Relaxed point defects in Cu2GeO3 (Cc)

Each is one defect in a periodic cell, named by the atoms that it adds and removes. Nearby atoms may have rearranged, and its site needn't be the most stable one. Unless it was free, the lattice is the bulk crystal's, which may come from another functional.

One interstitial Al atom (AlCu24Ge12O36, charge +3), loosely relaxed in r2SCAN:
73
Lattice="-6.5799 -5.3243 -5.1152 -6.5799 5.3243 -5.1152 3.2938 0 -10.2103" pbc="T T T"
O -7.182 2.124 -18.239
Ge -8.142 0.672 -17.969
O -7.843 0.252 -16.241
O -4.986 -1.186 -15.867
O -5.456 3.084 -15.599
Ge -8.788 -1.014 -15.333
Ge -3.306 -1.05 -15.329
Cu -6.615 1.513 -15.319
Cu -3.894 -4.094 -15.173
Cu -5.813 -2.371 -14.676
Cu -3.443 3.437 -14.735
O -3.27 -0.615 -13.579
O -8.666 -0.472 -13.628
O -6.003 0.732 -13.443
O -0.833 1.467 -13.301
O -3.277 -4.537 -13.246
O -3.548 2.293 -13.249
Ge -9.59 0.919 -12.958
O -6.172 -2.921 -12.911
Ge -4.3 0.73 -12.936
Cu -6.744 -1.023 -12.745
Cu -1.559 -1.627 -12.461
Cu -4.646 4.326 -12.541
Cu -6.649 2.087 -12.229
Cu -3.876 -3.249 -12.022
Cu -2.102 2.342 -12.025
O -9.553 0.546 -11.16
O 1.163 0.554 -11.163
O -4.172 0.506 -11.13
O -1.478 -0.534 -10.832
O -3.895 4.319 -10.76
Ge -10.825 -0.675 -10.692
O -6.77 -0.761 -10.641
O -6.707 2.845 -10.5
O -4.201 -2.344 -10.429
O -1.274 2.802 -10.38
Ge -5.043 -0.805 -10.254
Ge 0.213 -0.732 -10.293
Cu -7.906 1.143 -10.236
Cu -5.452 -3.914 -10.009
Cu -2.647 1.21 -9.954
Cu -2.088 -2.092 -9.832
Cu -4.622 3.086 -9.547
Cu -7.328 -2.073 -9.45
Al -9.922 -2.36 -8.723
O -10.558 -0.641 -8.721
O -4.836 -0.405 -8.496
O 0.419 -0.371 -8.533
O -4.739 -4.45 -8.239
O -8.33 -3.002 -8.208
O -7.435 1.072 -8.243
O -2.109 -2.914 -8.101
O -2.204 0.774 -8.026
O -4.921 2.396 -7.825
Cu -3.081 -1.191 -7.67
Ge -5.759 0.859 -7.602
Ge -0.484 0.908 -7.607
Cu -5.876 4.064 -7.361
Cu -8.304 -0.271 -7.245
Cu -5.404 -3.274 -6.959
Cu -8.267 2.28 -7.011
Cu -2.943 1.972 -6.796
O -5.621 0.303 -5.877
O -0.245 0.412 -5.887
O -2.744 -1.03 -5.639
O -6.034 4.895 -5.533
O -3.394 3.064 -5.376
O -5.717 -2.558 -5.291
Ge -1.027 -1.006 -5.068
Cu -3.846 0.224 -4.592
Cu -3.52 -2.348 -4.521
O -0.885 -0.54 -3.328
Ge -2.313 0.587 -2.772

One interstitial Al atom (AlCu24Ge12O36, charge +1), loosely relaxed in r2SCAN:
73
Lattice="-6.5799 -5.3243 -5.1152 -6.5799 5.3243 -5.1152 3.2938 0 -10.2103" pbc="T T T"
Ge -7.975 0.852 -17.968
O -7.799 0.415 -16.222
O -5.175 -0.797 -15.934
O -5.737 3.046 -15.849
Ge -8.73 -0.909 -15.405
Ge -3.489 -0.922 -15.372
Cu -5.87 1.071 -15.438
Cu -4.082 2.844 -14.851
Cu -5.928 -2.117 -14.779
O -8.592 -0.539 -13.627
O -3.333 -0.464 -13.621
O -6.027 0.86 -13.266
O -3.118 -4.599 -13.23
O -0.634 -2.907 -13.166
O -6.025 -2.862 -13.045
O -3.459 2.363 -13.012
Ge -9.483 0.822 -12.824
Ge -4.309 0.827 -12.788
Cu -6.678 -0.975 -12.696
Cu -4.531 4.099 -12.669
Cu -1.641 -1.261 -12.608
Cu -1.377 2.285 -12.596
Cu -6.56 2.458 -12.297
Cu -3.867 -3.269 -12.144
O -9.058 0.854 -11.082
O -4.294 0.45 -11.016
O 1.285 0.511 -10.834
O -9.678 -1.611 -10.73
O -1.521 -0.433 -10.708
O -1.385 2.866 -10.656
O -3.884 4.489 -10.709
O -6.607 3.462 -10.611
O -4.334 -2.419 -10.539
O -7.067 -1.075 -10.535
Ge -5.275 -0.949 -10.333
Cu -8.038 2.253 -10.337
Ge 0.147 -0.734 -10.164
Cu -4.66 -4.367 -10.105
Cu -2.704 1.345 -10.053
Al -8.651 -0.354 -9.865
Cu -7.772 -2.91 -9.794
Cu -2.249 -1.919 -9.794
Cu -4.662 3.162 -9.608
O -10.206 -0.343 -8.653
O -5.11 -0.642 -8.573
O -7.716 0.716 -8.551
O 0.351 -0.398 -8.372
O -2.176 -2.963 -8.237
O -4.627 -4.573 -8.051
O -2.163 1.136 -8.075
O -5.285 2.24 -8.111
O -7.825 -3.037 -7.838
Ge -6.046 0.678 -7.848
Cu -9.099 -1.623 -7.575
Ge -0.461 1.059 -7.617
Cu -8.471 2.186 -7.378
Cu -2.85 -1.605 -7.111
Cu -6.067 3.562 -6.991
Cu -5.364 -3.29 -6.918
Cu -2.819 2.391 -6.863
O -5.873 0.36 -6.075
O -0.319 0.863 -5.789
O -2.884 -0.477 -5.57
O -5.883 -2.429 -5.335
O -5.959 4.358 -5.282
Cu -6.478 -4.391 -5.07
Ge -1.153 -0.56 -4.997
Cu -4.123 1.073 -4.937
Cu -3.712 -1.998 -4.636
Ge -4.593 3.384 -4.554
O -0.992 -0.487 -3.206
O -3.721 0.506 -2.946
Ge -2.062 0.749 -2.399

One interstitial Al atom (AlCu24Ge12O36, charge -1), loosely relaxed in r2SCAN:
73
Lattice="-6.5799 -5.3243 -5.1152 -6.5799 5.3243 -5.1152 3.2938 0 -10.2103" pbc="T T T"
Ge -7.821 0.936 -17.988
O -7.72 0.55 -16.228
O -4.825 -0.771 -15.81
O -5.158 3.065 -15.744
Ge -8.695 -0.808 -15.46
Ge -3.111 -0.677 -15.173
Cu -3.849 -3.961 -14.947
Cu -6.066 1.573 -14.923
Cu -5.655 -2.043 -14.678
Cu -3.14 3.208 -14.681
O -8.78 -0.453 -13.67
O -3.72 -0.432 -13.409
O -6.287 0.418 -13.368
O -2.92 -4.102 -13.301
O -6.08 -2.948 -13.059
O -3.467 2.374 -13.018
Ge -9.799 0.853 -12.938
Ge -4.642 1.01 -12.766
Cu -4.544 4.268 -12.662
Cu -7.191 -1.328 -12.637
Cu -6.817 2.138 -12.556
Cu -1.555 2.193 -12.512
Cu -2.285 -0.661 -12.145
Cu -3.7 -3.007 -11.984
O -9.792 0.48 -11.115
O -4.29 0.62 -10.964
O 1.177 1.008 -10.861
O -6.46 2.923 -10.899
O -3.792 4.515 -10.89
O -1.231 -0.932 -10.648
O -6.736 -0.805 -10.604
Ge 0.54 -0.7 -10.646
O -1.305 2.978 -10.567
O -4.123 -2.269 -10.316
Ge -10.62 -0.949 -10.319
Cu -5.368 -3.856 -10.173
Cu -2.567 1.439 -10.178
Ge -5.039 -0.785 -10.073
Cu -7.154 1.488 -9.923
Cu -7.483 -2.241 -9.632
Cu -4.489 3.223 -9.635
Cu -1.857 -2.057 -9.32
O 0.624 -0.468 -8.728
O -10.363 -0.519 -8.558
O -7.773 -3.741 -8.548
O -4.903 -4.487 -8.259
O -4.753 -0.413 -8.305
O -10.074 2.27 -8.256
O -7.421 0.703 -8.216
O -2.004 0.785 -8.242
O -4.746 2.426 -7.938
Cu -6.078 4.4 -7.854
O -2.313 -2.958 -7.78
Ge -0.278 0.798 -7.795
Ge -5.724 0.997 -7.64
Cu -8.514 -1.032 -7.503
Cu -6.668 -2.896 -7.308
Cu -8.1 2.147 -7.147
Cu -3.139 -0.853 -6.999
Cu -2.729 1.998 -6.986
O -0.086 0.385 -6.048
O -5.883 0.853 -5.87
O -5.826 -2.191 -5.796
O -5.703 4.357 -5.8
Cu -4.432 -3.37 -5.675
O -3.083 2.903 -5.373
O -2.33 -1.19 -5.21
Ge -0.525 -0.975 -4.818
Cu -4.191 1.385 -4.59
O -4.746 -0.503 -4.122
Al -3.332 -1.422 -3.777
Ge -2.717 1.383 -2.455
O -2.676 -0.529 -2.4

One interstitial Al atom (AlCu24Ge12O36, atomic moments summing to 1 μB), loosely relaxed in r2SCAN:
73
Lattice="-6.5799 -5.3243 -5.1152 -6.5799 5.3243 -5.1152 3.2938 0 -10.2103" pbc="T T T"
O -7.251 2.124 -18.268
Ge -8.061 0.578 -18.007
O -7.936 0.357 -16.192
O -5.052 -1.319 -15.824
O -5.368 3.073 -15.597
Ge -8.899 -0.887 -15.29
Cu -6.57 1.526 -15.315
Cu -3.611 -4.34 -15.217
Ge -3.419 -1.145 -15.23
Cu -5.843 -2.311 -14.492
Cu -3.141 3.382 -14.506
O -3.275 -0.489 -13.572
O -8.69 -0.215 -13.638
O -5.981 0.71 -13.454
O -1.053 1.93 -13.494
O -3.211 -4.732 -13.263
O -3.636 2.431 -12.957
Ge -4.313 0.822 -12.874
Ge -9.502 1.245 -12.947
O -6.187 -2.925 -12.788
Cu -7.203 -1.077 -12.626
Cu -4.723 4.042 -12.53
Cu -1.317 -1.665 -12.271
Cu -3.857 -3.393 -12.126
Cu -6.602 1.976 -12.147
Cu -1.526 2.32 -11.78
Ge -10.828 -0.824 -11.513
O 1.355 0.573 -11.167
O -9.665 0.697 -11.234
O -4.203 0.455 -11.091
O -1.316 -0.445 -10.797
O -9.767 -2.064 -10.655
O -6.676 -1.018 -10.7
O -3.872 -2.342 -10.609
O -4.022 4.441 -10.637
Ge -4.96 -1.009 -10.359
O -6.708 2.737 -10.433
Ge 0.401 -0.679 -10.321
Cu -8.195 1.232 -10.142
Cu -5.343 -4.271 -10.049
O -1.484 2.879 -10.023
Cu -2.785 1.231 -9.948
Cu -1.96 -1.916 -9.713
Cu -7.199 -2.406 -9.566
Cu -4.653 3.067 -9.49
Al -9.776 -2.216 -8.909
O -4.912 -0.648 -8.571
O 0.525 -0.346 -8.55
O -4.584 -3.867 -8.38
O -8.366 -3.165 -8.363
O -10.188 -0.595 -8.403
O -7.559 0.953 -8.267
O -2.175 0.713 -8.055
O -1.872 -2.691 -8.001
O -4.924 2.113 -7.87
Ge -5.873 0.654 -7.785
Ge -0.462 0.871 -7.651
Cu -6.121 3.808 -7.563
Cu -3.362 -1.104 -7.441
Cu -8.637 -0.258 -7.109
Cu -8.21 2.25 -7.001
Cu -5.35 -3.033 -6.916
Cu -2.837 1.971 -6.832
O -5.888 0.132 -6.056
O -0.15 0.248 -5.99
O -2.708 -1.033 -5.628
O -5.765 4.715 -5.383
O -5.737 -2.585 -5.171
Ge -1.025 -1.081 -5.113
Cu -5.103 1.216 -4.769
Cu -3.502 -2.272 -4.484
O -0.833 -0.511 -3.432
Ge -2.465 0.428 -2.826

One interstitial Al atom (AlCu24Ge12O36, charge +2, atomic moments summing to 1 μB), loosely relaxed in r2SCAN:
73
Lattice="-6.5799 -5.3243 -5.1152 -6.5799 5.3243 -5.1152 3.2938 0 -10.2103" pbc="T T T"
O -7.189 2.107 -18.275
Ge -8.128 0.647 -17.983
O -7.839 0.244 -16.246
O -5.004 -1.177 -15.886
O -5.456 3.092 -15.586
Ge -8.801 -1.012 -15.33
Ge -3.333 -1.033 -15.327
Cu -6.617 1.521 -15.348
Cu -3.881 -4.077 -15.157
Cu -5.824 -2.378 -14.691
Cu -3.412 3.464 -14.712
O -3.283 -0.577 -13.587
O -8.665 -0.459 -13.625
O -6.012 0.718 -13.459
O -0.964 1.544 -13.413
O -3.267 -4.557 -13.242
O -3.636 2.364 -13.196
Ge -9.581 0.935 -12.954
O -6.163 -2.936 -12.912
Ge -4.314 0.758 -12.935
Cu -6.746 -1.038 -12.745
Cu -4.671 4.279 -12.512
Cu -1.479 -1.626 -12.443
Cu -6.653 2.079 -12.249
Cu -3.857 -3.263 -12.021
Cu -2.09 2.363 -12.021
O -9.551 0.57 -11.158
O -4.194 0.497 -11.131
O 1.166 0.594 -11.101
O -1.464 -0.538 -10.816
Ge -10.794 -0.691 -10.708
O -3.918 4.381 -10.723
O -6.794 -0.806 -10.605
O -6.682 2.837 -10.521
O -4.2 -2.351 -10.434
Ge -5.061 -0.824 -10.265
Ge 0.232 -0.711 -10.272
Cu -7.89 1.153 -10.254
O -1.292 2.803 -10.342
Cu -5.445 -3.935 -10.009
Cu -2.671 1.204 -9.974
Cu -2.09 -2.086 -9.828
Cu -4.614 3.103 -9.533
Cu -7.321 -2.133 -9.394
Al -9.893 -2.393 -8.744
O -10.522 -0.654 -8.729
O -4.848 -0.409 -8.507
O 0.397 -0.4 -8.498
O -4.728 -4.423 -8.232
O -8.351 -3.1 -8.2
O -7.44 1.092 -8.25
O -2.096 -2.903 -8.098
O -2.203 0.762 -8.045
O -4.9 2.385 -7.816
Cu -3.149 -1.209 -7.659
Ge -5.768 0.863 -7.619
Ge -0.492 0.904 -7.595
Cu -8.331 -0.27 -7.277
Cu -5.817 4.093 -7.349
Cu -5.401 -3.235 -6.963
Cu -8.267 2.304 -7.011
Cu -2.913 1.973 -6.815
O -5.656 0.311 -5.898
O -0.241 0.406 -5.88
O -2.714 -1.032 -5.641
O -6.005 4.921 -5.512
O -3.28 3.096 -5.399
O -5.73 -2.533 -5.289
Ge -1.006 -1.02 -5.047
Cu -3.513 -2.36 -4.557
Cu -3.883 0.238 -4.632
O -0.808 -0.577 -3.324
Ge -2.377 0.464 -2.751

One interstitial Ag atom (AgCu24Ge12O36, charge +1), loosely relaxed in r2SCAN:
73
Lattice="-6.5799 -5.3243 -5.1152 -6.5799 5.3243 -5.1152 3.2938 0 -10.2103" pbc="T T T"
Ge -8.334 0.999 -17.959
O -8.066 0.438 -16.248
O -4.918 -0.923 -15.902
Ge -8.913 -0.981 -15.489
O -5.44 2.944 -15.494
Cu -3.903 -3.938 -15.321
Cu -6.676 1.424 -15.293
Cu -5.8 -2.139 -14.703
Cu -3.187 3.262 -14.741
O -8.816 -0.522 -13.721
O -3.283 -0.465 -13.59
O -5.98 0.587 -13.5
O -3.423 -4.293 -13.388
O -3.417 2.342 -13.122
O -0.638 -2.963 -13.004
O -6.067 -2.855 -12.971
Ge -9.765 0.811 -12.954
Ge -4.333 0.856 -12.889
Cu -7.245 -1.205 -12.667
Cu -4.691 3.89 -12.729
Cu -1.722 -1.341 -12.611
Cu -6.689 2.005 -12.43
Cu -1.154 1.943 -12.153
Cu -4.009 -3.101 -12.065
O 1.332 0.292 -11.223
O -9.661 0.483 -11.161
O -4.18 0.498 -11.108
O -4.007 4.37 -10.902
O -6.853 -0.656 -10.695
O -1.42 -0.656 -10.694
O -6.706 2.832 -10.742
O -1.304 2.92 -10.558
O -4.291 -2.307 -10.39
Ge -5.142 -0.774 -10.257
Ge 0.286 -0.841 -10.257
Ge -10.728 -0.746 -10.347
Cu -8.02 1.184 -10.216
Cu -2.588 1.236 -10.105
Cu -5.559 -3.828 -10.049
Cu -7.638 -2.079 -9.698
Cu -2.074 -2.052 -9.598
Cu -4.658 3.149 -9.617
O -10.797 -0.364 -8.599
O -4.941 -0.379 -8.493
O 0.517 -0.345 -8.54
O -7.809 -3.413 -8.376
O -7.202 1.49 -8.318
O -4.915 -4.531 -8.222
O -2.084 1.01 -8.17
O -2.27 -3.023 -8.014
Ag -8.686 -0.119 -7.978
O -4.629 2.497 -7.849
Ge -0.4 0.969 -7.683
Ge -5.622 1.066 -7.652
Cu -5.932 4.153 -7.69
Cu -3.548 -1.413 -7.553
Cu -5.514 -3.25 -6.956
Cu -8.083 -2.311 -6.934
Cu -2.683 2.242 -6.881
Cu -8.091 2.377 -6.928
O -0.257 0.396 -5.968
O -5.652 0.549 -5.911
O -2.818 -1.07 -5.754
O -5.837 4.588 -5.733
O -5.683 -2.386 -5.306
Ge -1.114 -1.075 -5.326
O -3.162 3.113 -5.291
Ge -6.509 -0.84 -5.124
Cu -4.373 1.676 -4.734
Cu -3.526 -2.237 -4.467
O -1.108 -0.817 -3.519
O -3.892 0.558 -3.133
Ge -2.156 0.472 -2.817

One interstitial Ag atom (AgCu24Ge12O36, charge -1), loosely relaxed in r2SCAN:
73
Lattice="-6.5799 -5.3243 -5.1152 -6.5799 5.3243 -5.1152 3.2938 0 -10.2103" pbc="T T T"
Ge -8.1 0.839 -17.914
O -7.866 0.299 -16.184
O -5.08 -0.875 -15.872
O -5.364 3.007 -15.504
Ge -8.826 -0.977 -15.285
Ge -3.399 -0.869 -15.347
Cu -6.526 1.356 -15.199
Cu -3.736 -3.993 -15.11
Cu -5.912 -2.203 -14.847
Cu -3.097 3.239 -14.553
O -3.307 -0.401 -13.611
O -8.671 -0.519 -13.549
O -5.957 0.901 -13.349
O -3.204 -4.615 -13.243
O -6.422 -3.002 -13.203
Cu -4.437 -2.799 -12.969
O -0.642 -2.967 -12.916
O -3.371 2.371 -12.911
Ge -9.63 0.839 -12.815
Ge -4.3 0.859 -12.757
Cu -4.667 3.885 -12.629
Cu -1.985 -1.538 -12.411
Cu -7.11 -1.465 -12.271
Cu -1.225 2.02 -12.115
Cu -6.631 2.14 -12.085
O -3.549 -2.294 -11.265
Cu -3.853 -4.165 -10.977
O -4.269 0.391 -11.032
O -9.573 0.489 -11.033
O 1.359 0.483 -11.047
O -6.94 -0.447 -10.667
O -3.926 4.55 -10.748
O -1.36 -0.674 -10.606
O -1.441 2.812 -10.414
O -6.839 2.988 -10.403
Ge -5.205 -1.127 -10.309
Ge -10.625 -0.791 -10.311
Ge 0.331 -0.805 -10.253
Cu -2.726 1.139 -10.094
Cu -7.898 1.27 -10.083
Cu -2.441 -2.447 -9.715
Ag -5.807 -3.421 -9.562
Cu -7.819 -1.837 -9.632
Cu -4.728 3.242 -9.58
O -10.414 -0.421 -8.552
O -4.941 -0.433 -8.516
O 0.495 -0.444 -8.473
O -2.292 0.737 -8.137
O -7.583 0.902 -8.093
O -4.787 -4.726 -7.979
O -7.812 -2.884 -7.967
O -2.16 -2.96 -7.874
O -4.993 2.413 -7.886
Ge -0.596 0.769 -7.693
Ge -5.853 0.873 -7.724
Cu -3.479 -1.384 -7.632
Cu -8.949 -1.198 -7.51
Cu -6.199 3.995 -7.538
Cu -2.928 2.069 -6.957
Cu -5.411 -3.322 -6.857
Cu -8.221 2.166 -6.887
O -0.373 0.405 -5.959
O -5.76 0.452 -5.945
O -2.95 -0.975 -5.658
O -5.763 4.525 -5.584
O -5.78 -2.37 -5.299
O -3.182 2.999 -5.347
Ge -1.28 -0.911 -5.116
Cu -4.418 1.437 -4.913
Cu -3.626 -2.101 -4.326
O -1.102 -0.368 -3.391
O -3.773 0.792 -3.122
Ge -2.1 0.935 -2.593

One interstitial Ag atom (AgCu24Ge12O36, atomic moments summing to 0.9 μB), loosely relaxed in r2SCAN:
73
Lattice="-6.5799 -5.3243 -5.1152 -6.5799 5.3243 -5.1152 3.2938 0 -10.2103" pbc="T T T"
Ge -8.063 0.872 -17.886
O -7.875 0.366 -16.142
O -5.076 -0.927 -15.906
O -5.26 3.008 -15.525
Ge -3.397 -0.901 -15.384
Ge -8.779 -0.989 -15.322
Cu -6.525 1.455 -15.178
Cu -3.783 -4.004 -15.073
Cu -5.818 -2.188 -14.755
Cu -3.123 3.228 -14.54
O -8.68 -0.603 -13.559
O -3.348 -0.449 -13.624
O -6.005 0.83 -13.335
O -3.174 -4.482 -13.212
O -6.26 -2.976 -13.119
O -11.439 0.498 -13.058
O -0.603 -2.93 -12.887
Cu -4.166 -2.707 -12.863
O -3.422 2.332 -12.916
Ge -9.691 0.715 -12.838
Ge -4.339 0.819 -12.757
Cu -1.816 -1.272 -12.597
Cu -4.698 3.869 -12.583
Cu -6.991 -1.364 -12.347
Cu -1.33 1.898 -12.088
Cu -6.667 2.142 -12.122
O 1.341 0.515 -11.079
O -9.606 0.424 -11.045
O -4.268 0.364 -11.03
O -3.804 -2.273 -10.89
Cu -3.939 -4.145 -10.789
O -3.893 4.574 -10.751
O -1.289 -0.773 -10.695
O -6.92 -0.392 -10.678
O -1.39 2.806 -10.443
O -6.876 2.962 -10.433
Ge -5.218 -1.131 -10.298
Ge 0.409 -0.82 -10.26
Ge -10.687 -0.795 -10.245
Cu -7.996 1.257 -10.128
Cu -2.818 1.21 -10.048
Cu -7.887 -1.92 -9.896
Cu -2.019 -2.141 -9.581
Cu -4.756 3.259 -9.615
Ag -5.949 -3.431 -9.396
O -4.926 -0.488 -8.532
O -10.405 -0.405 -8.513
O 0.535 -0.411 -8.496
O -2.216 0.848 -8.178
O -8.059 -2.861 -8.132
O -7.578 0.858 -8.143
O -2.305 -3.056 -7.938
O -5.036 2.399 -7.934
Cu -8.454 -0.935 -7.708
Ge -5.839 0.844 -7.742
Ge -0.526 0.829 -7.704
Cu -3.581 -1.535 -7.576
Cu -6.242 3.995 -7.517
Cu -8.254 2.149 -6.948
Cu -2.917 2.074 -6.947
Cu -5.421 -3.427 -6.772
O -5.77 0.442 -5.964
O -0.349 0.394 -5.981
O -2.957 -1.005 -5.684
O -5.816 4.527 -5.555
O -3.274 2.985 -5.359
O -5.742 -2.384 -5.284
Ge -1.285 -0.906 -5.152
Cu -4.459 1.446 -4.842
Cu -3.591 -2.169 -4.361
O -1.133 -0.355 -3.419
O -3.892 0.633 -3.09
Ge -2.2 0.913 -2.635

One interstitial Cl atom (ClCu24Ge12O36, charge -1), loosely relaxed in r2SCAN:
73
Lattice="-6.5799 -5.3243 -5.1152 -6.5799 5.3243 -5.1152 3.2938 0 -10.2103" pbc="T T T"
Ge -8.159 0.756 -18.123
O -7.883 0.336 -16.388
O -5.305 -0.781 -15.848
O -5.244 2.88 -15.635
Ge -8.826 -0.855 -15.418
Ge -3.657 -1.021 -15.253
Cu -6.466 1.222 -15.272
Cu -5.939 -2.051 -14.593
Cu -3.125 3.246 -14.486
O -8.39 -0.075 -13.861
O -3.371 -0.451 -13.545
O -5.887 0.96 -13.321
O -3.332 -4.741 -13.224
O -0.701 -3.033 -13.092
O -0.419 0.683 -13.09
O -5.899 -3.014 -13.006
Ge -9.612 0.803 -12.767
O -3.222 2.38 -12.849
Ge -4.23 0.944 -12.75
Cu -1.846 -1.395 -12.621
Cu -7.204 -0.892 -12.547
Cu -4.56 4.093 -12.517
O -10.282 -0.964 -12.414
Cu -3.915 -3.363 -12.056
Cu -6.633 2.22 -12.105
Cu -1.113 2.05 -12.006
O -4.157 0.504 -10.994
O 1.422 0.381 -10.936
O -9.616 0.792 -10.879
O -6.603 -1.111 -10.75
O -1.263 -0.923 -10.74
Ge -10.592 -0.757 -10.585
O -3.978 4.429 -10.615
O -3.824 -2.316 -10.53
O -1.355 2.948 -10.389
O -6.859 3.024 -10.4
Ge -4.911 -0.986 -10.269
Ge 0.42 -0.964 -10.233
Cu -2.714 1.368 -9.977
Cu -5.456 -4.194 -9.902
Cu -8.134 1.582 -9.817
Cu -4.742 3.123 -9.468
Cu -7.254 -2.235 -9.389
Cu -1.896 -2.169 -9.442
O -10.492 -0.554 -8.715
O -4.899 -0.575 -8.493
O 0.483 -0.533 -8.462
O -4.593 -3.912 -8.277
O -7.701 0.511 -8.172
O -2.046 0.998 -8.138
O -5.247 2.181 -7.888
O -2.079 -2.96 -7.742
O -7.759 -2.9 -7.708
Ge -6.002 0.621 -7.683
Ge -0.351 0.911 -7.721
Cu -2.865 2.681 -7.75
Cu -9.066 -1.306 -7.586
Cu -3.408 -1.466 -7.496
Cu -6.442 3.679 -7.447
Cu -8.405 1.995 -7.111
Cu -5.434 -3.048 -6.879
O -5.889 0.184 -5.933
O -0.272 0.492 -5.944
O -2.901 -0.793 -5.62
O -5.802 4.419 -5.603
O -6.012 -2.504 -5.186
Cl -3.066 2.495 -5.21
Cu -6.485 -4.419 -5.102
Ge -1.212 -0.819 -5.102
Cu -4.417 0.531 -4.678
Cu -3.651 -2.109 -4.469
O -1.051 -0.375 -3.347
Ge -2.012 0.883 -2.442

One interstitial Cl atom (ClCu24Ge12O36, charge +1), loosely relaxed in r2SCAN:
73
Lattice="-6.5799 -5.3243 -5.1152 -6.5799 5.3243 -5.1152 3.2938 0 -10.2103" pbc="T T T"
Ge -8.072 0.848 -17.872
O -7.942 0.417 -16.126
O -5.144 -0.916 -15.895
O -5.539 3.057 -15.754
Ge -3.473 -0.86 -15.353
Ge -8.869 -0.928 -15.337
Cu -3.661 3.077 -15.091
Cu -6.576 1.538 -14.997
Cu -5.823 -2.122 -14.63
O -8.868 -0.465 -13.586
O -3.361 -0.294 -13.627
O -3.21 -4.586 -13.261
O -6.196 0.507 -13.327
O -4.314 2.59 -13.232
O -6.143 -2.951 -12.978
O -0.726 -2.904 -12.927
Ge -4.517 0.898 -12.863
Ge -9.773 0.919 -12.84
Cu -4.336 4.44 -12.655
Cu -7.334 -1.354 -12.624
Cu -1.936 -1.328 -12.634
Cu -6.848 1.948 -12.195
Cu -3.947 -3.226 -12.149
Cu -0.966 1.951 -12.003
O -4.205 0.511 -11.113
O -9.748 0.636 -11.058
O 1.584 0.464 -10.978
O -9.348 -2.036 -10.713
O -6.804 -0.763 -10.746
O -1.415 -0.673 -10.732
O -3.971 4.428 -10.743
O -4.17 -2.325 -10.523
O -6.805 2.855 -10.515
O -1.39 2.888 -10.41
Ge -10.555 -0.84 -10.278
Ge -5.106 -0.85 -10.314
Ge 0.313 -0.669 -10.347
Cu -5.466 -3.859 -10.112
Cu -8.175 1.298 -10.085
Cu -2.636 1.287 -10.148
Cu -7.518 -2.091 -9.584
Cu -2.01 -2.029 -9.552
Cu -4.677 3.115 -9.603
O -4.932 -0.476 -8.552
O 0.499 -0.375 -8.576
O -10.331 -0.354 -8.526
O -4.862 -4.287 -8.259
O -2.188 0.758 -8.172
O -7.589 0.868 -8.223
O -7.663 -2.954 -7.913
O -2.234 -2.923 -7.916
O -4.943 2.293 -7.936
Ge -5.898 0.822 -7.732
Ge -0.482 0.871 -7.714
Cu -8.931 -1.397 -7.571
Cu -3.438 -1.308 -7.545
Cu -6.006 3.818 -7.3
Cu -8.312 2.159 -7.091
Cu -5.461 -3.004 -7.016
Cu -2.807 2.081 -6.976
O -5.739 0.308 -6.035
O -0.225 0.398 -5.976
O -2.792 -0.907 -5.596
O -5.706 4.715 -5.587
O -5.787 -2.329 -5.28
Cu -6.418 -4.157 -5.056
Ge -1.066 -0.958 -5.118
Cu -3.77 0.687 -4.929
Cu -3.554 -2.138 -4.362
Cl -5.017 2.36 -4.08
O -0.835 -0.514 -3.381
O -3.497 0.461 -2.825
Ge -1.795 0.779 -2.547

One interstitial Cl atom (ClCu24Ge12O36, atomic moments summing to 1 μB), loosely relaxed in r2SCAN:
73
Lattice="-6.5799 -5.3243 -5.1152 -6.5799 5.3243 -5.1152 3.2938 0 -10.2103" pbc="T T T"
Ge -8.078 0.855 -17.872
O -7.94 0.413 -16.129
O -5.146 -0.935 -15.897
O -5.529 3.053 -15.718
Ge -3.476 -0.884 -15.354
Ge -8.873 -0.919 -15.325
Cu -3.593 3.035 -15.139
Cu -6.587 1.547 -14.992
Cu -5.815 -2.117 -14.612
O -8.863 -0.434 -13.584
O -3.361 -0.292 -13.638
O -6.177 0.538 -13.317
O -3.218 -4.582 -13.241
O -4.171 2.582 -13.235
O -6.138 -2.949 -12.971
O -0.271 0.381 -12.971
O -0.718 -2.904 -12.915
Ge -4.496 0.918 -12.861
Ge -9.786 0.948 -12.844
Cu -1.901 -1.28 -12.653
Cu -4.319 4.42 -12.66
Cu -7.315 -1.316 -12.611
Cu -3.936 -3.208 -12.131
Cu -6.87 1.912 -12.135
Cu -1.022 1.922 -11.988
O -4.179 0.514 -11.115
O -9.8 0.715 -11.052
O 1.577 0.452 -10.999
O -9.283 -1.906 -10.833
O -6.781 -0.745 -10.724
O -1.414 -0.68 -10.708
O -3.972 4.423 -10.74
O -4.157 -2.316 -10.504
O -6.767 2.845 -10.481
O -1.387 2.899 -10.401
Ge -10.551 -0.817 -10.301
Ge -5.085 -0.837 -10.307
Ge 0.315 -0.674 -10.342
Cu -5.48 -3.848 -10.126
Cu -2.632 1.305 -10.13
Cu -8.231 1.258 -10.034
Cu -7.522 -2.079 -9.586
Cu -4.654 3.103 -9.583
Cu -2.006 -2.026 -9.54
O 0.515 -0.364 -8.572
O -4.926 -0.451 -8.55
O -10.344 -0.345 -8.536
O -4.867 -4.297 -8.286
O -2.181 0.733 -8.156
O -7.583 0.898 -8.215
O -7.743 -2.979 -7.949
O -2.227 -2.913 -7.913
O -4.925 2.301 -7.907
Ge -5.894 0.838 -7.726
Ge -0.475 0.875 -7.707
Cu -3.412 -1.246 -7.56
Cu -9.016 -1.443 -7.546
Cu -6.097 3.788 -7.306
Cu -8.321 2.161 -7.062
Cu -5.517 -3.028 -7.05
Cu -2.781 2.098 -6.989
O -5.767 0.309 -6.031
O -0.221 0.382 -5.977
O -2.775 -0.951 -5.607
O -5.695 4.714 -5.607
O -5.79 -2.349 -5.298
Cu -6.505 -4.176 -5.058
Ge -1.054 -0.98 -5.122
Cu -3.768 0.625 -5.006
Cu -3.579 -2.171 -4.378
Cl -4.874 2.359 -4.141
O -0.867 -0.53 -3.382
Ge -1.864 0.755 -2.572
